Relaxed point defects in GeO (P212121)

Each is one defect in a periodic cell, named by the atoms that it adds and removes. Nearby atoms may have rearranged, and its site needn't be the most stable one. Unless it was free, the lattice is the bulk crystal's, which may come from another functional.

One interstitial Ni atom (Ge32NiO32, charge +2), relaxed in HSE06:
65
Lattice="0 10.0658 0 -9.2443 5.0329 0 0 0 10.6061" pbc="T T T"
Ge -5.025 7.59 0.138
Ge -4.907 12.37 0.149
Ge -0.749 2.668 0.215
Ge -0.433 7.606 0.171
O -5.744 4.03 0.71
O -1.438 4.367 0.731
Ni -7.212 6.974 0.71
O -5.916 9.278 0.658
O -1.322 9.259 0.711
O -4.298 2.548 2.01
O -4.53 7.702 1.974
O -9.176 12.692 2.03
O -0.412 2.653 2.193
Ge -5.988 8.863 2.55
Ge -8.31 6.513 2.643
Ge -1.38 8.88 2.619
Ge -5.731 3.702 2.659
Ge -3.29 6.42 2.676
Ge -3.328 11.159 2.721
Ge -7.907 11.47 2.736
Ge -1.503 4.185 2.75
O -0.084 0.058 3.292
O -4.699 5.168 3.286
O -0.016 5.166 3.384
O -4.857 10.123 3.352
O -7.872 6.661 4.451
O -3.266 6.738 4.582
O -3.292 11.626 4.595
O -7.884 11.801 4.668
Ge -4.091 5.049 5.142
Ge -8.701 4.975 5.151
Ge -4.202 9.982 5.212
Ge -8.693 10.11 5.227
Ge -1.802 2.466 5.378
Ge -6.438 7.585 5.351
Ge -1.762 7.57 5.423
Ge -6.401 12.634 5.515
O -0.911 0.828 5.978
O -5.588 5.937 5.961
O -0.989 5.871 5.993
O -5.631 10.902 6.042
O -2.35 2.403 7.239
O -7.049 7.454 7.211
O -2.364 7.476 7.27
O -6.999 12.482 7.391
Ge -0.973 1.175 7.912
Ge -3.606 3.637 7.939
Ge -1.012 6.209 7.927
Ge -5.593 6.331 7.855
Ge -8.283 8.673 8.008
Ge -3.598 8.725 7.954
Ge -5.635 11.186 7.961
Ge -8.177 13.81 8.039
O -6.729 4.97 8.641
O -2.287 4.97 8.593
O -6.895 9.896 8.634
O -2.215 9.963 8.604
O -3.559 3.307 9.886
O -3.595 8.376 9.92
O -8.182 13.623 10.027
O -8.303 8.381 10.129
Ge -2.933 5.08 10.414
Ge -2.77 10.113 10.45
Ge -7.047 4.95 10.479
Ge -7.45 10.137 10.467

One interstitial Ni atom (Ge32NiO32, charge +1, atomic moments summing to 0.9 μB), loosely relaxed in HSE06:
65
Lattice="0 10.0658 0 -9.2443 5.0329 0 0 0 10.6061" pbc="T T T"
Ge -5.001 12.419 0.128
Ge -0.559 7.537 0.15
Ge -5.146 7.666 0.221
Ge -0.759 2.618 0.267
Ni -7.405 6.92 0.474
O -5.886 4.028 0.621
O -1.317 9.268 0.668
O -5.955 9.38 0.73
O -1.453 4.337 0.752
O -4.419 2.609 1.993
O -4.574 7.789 2.044
O -9.193 12.711 1.99
O -0.342 2.696 2.213
Ge -5.841 3.807 2.585
Ge -1.319 8.958 2.602
Ge -1.491 4.18 2.749
Ge -3.336 6.489 2.666
Ge -8.171 6.577 2.654
Ge -5.993 9.026 2.667
Ge -3.279 11.33 2.704
Ge -7.913 11.5 2.7
O -4.727 5.213 3.247
O -0.007 0.105 3.29
O -0.032 5.216 3.363
O -4.716 10.22 3.379
O -7.848 6.728 4.521
O -3.276 6.739 4.591
O -3.197 11.709 4.621
O -7.855 11.795 4.632
Ge -8.631 5.014 5.14
Ge -4.087 5.02 5.094
Ge -4.045 10.03 5.195
Ge -8.676 10.107 5.195
Ge -1.704 2.499 5.423
Ge -6.366 7.566 5.427
Ge -1.775 7.566 5.438
Ge -6.332 12.566 5.458
O -0.868 0.823 5.994
O -5.582 5.864 5.961
O -0.97 5.863 5.993
O -5.549 10.849 5.997
O -2.299 2.383 7.274
O -7.005 7.39 7.282
O -2.379 7.422 7.296
O -6.995 12.346 7.284
Ge -0.962 1.109 7.934
Ge -3.576 3.618 7.946
Ge -5.62 6.118 7.886
Ge -1.008 6.175 7.922
Ge -5.603 11.126 7.926
Ge -8.266 13.593 7.903
Ge -8.243 8.635 8.01
Ge -3.632 8.665 7.983
O -6.833 4.762 8.497
O -2.253 4.921 8.599
O -6.87 9.869 8.643
O -2.252 9.923 8.587
O -3.599 3.308 9.878
O -8.272 13.355 9.88
O -3.669 8.401 9.959
O -8.341 8.405 10.107
Ge -7.302 4.821 10.336
Ge -2.936 5.082 10.423
Ge -2.805 10.113 10.441
Ge -7.46 10.175 10.469

One interstitial Ni atom (Ge32NiO32), relaxed in HSE06:
65
Lattice="0 10.0658 0 -9.2443 5.0329 0 0 0 10.6061" pbc="T T T"
Ge -0.556 7.542 0.147
Ge -4.986 12.447 0.12
Ge -0.619 2.467 0.304
Ge -5.266 7.727 0.29
Ni -7.483 6.937 0.511
O -5.873 4.048 0.624
O -1.347 9.247 0.684
O -1.336 4.261 0.756
O -5.942 9.482 0.762
O -4.376 2.62 1.979
O -9.21 12.686 1.99
O -4.637 7.835 2.093
O -0.556 2.574 2.396
Ge -5.817 3.812 2.569
Ge -8.191 6.67 2.632
Ge -1.287 8.981 2.63
Ge -1.502 4.199 2.718
Ge -3.358 6.54 2.664
Ge -6.055 9.098 2.704
Ge -3.274 11.295 2.685
Ge -7.902 11.504 2.688
O -4.726 5.234 3.247
O -9.152 5.102 3.277
O -9.235 10.213 3.329
O -4.734 10.266 3.413
O -7.815 6.729 4.544
O -3.269 6.748 4.601
O -3.152 11.719 4.59
O -7.858 11.794 4.619
Ge -8.581 5.035 5.131
Ge -4.082 5.032 5.095
Ge -8.662 10.085 5.17
Ge -4.042 10.073 5.209
Ge -1.675 2.507 5.419
Ge -6.365 7.572 5.456
Ge -1.769 7.56 5.46
Ge -6.361 12.605 5.455
O -0.84 0.835 5.982
O -5.556 5.88 5.996
O -0.948 5.856 5.984
O -5.535 10.906 6.007
O -2.312 2.352 7.264
O -6.992 7.395 7.32
O -2.376 7.389 7.317
O -7.012 12.38 7.285
Ge -0.98 1.086 7.937
Ge -5.616 6.131 7.927
Ge -0.974 6.158 7.918
Ge -5.599 11.2 7.931
Ge -8.262 13.643 7.936
Ge -3.554 3.616 7.953
Ge -3.659 8.613 8.013
Ge -8.211 8.662 8.054
O -6.814 4.763 8.523
O -2.196 4.885 8.594
O -6.824 9.925 8.644
O -2.272 9.883 8.591
O -3.561 3.295 9.872
O -8.28 13.389 9.899
O -3.75 8.401 9.993
O -8.269 8.452 10.041
Ge -7.322 4.893 10.383
Ge -2.818 5.032 10.444
Ge -2.826 10.101 10.446
Ge -7.462 10.202 10.469
